Relaxed crystal structures

Zr12CuC8 (R-3m), relaxed in r2SCAN:
{"group": "R-3m", "cell": {"a": 6.749, "c": 25.07}, "sites": [["Zr", "3a", 0, 0, 0], ["Zr", "9e", 0.5, 0, 0], ["Zr", "6c", 0, 0, 0.229], ["Zr", "18h", 0.505, 0.495, 0.2311], ["C", "6c", 0, 0, 0.3895], ["C", "18h", 0.4982, 0.5018, 0.3895], ["Cu", "3b", 0, 0, 0.5]]}
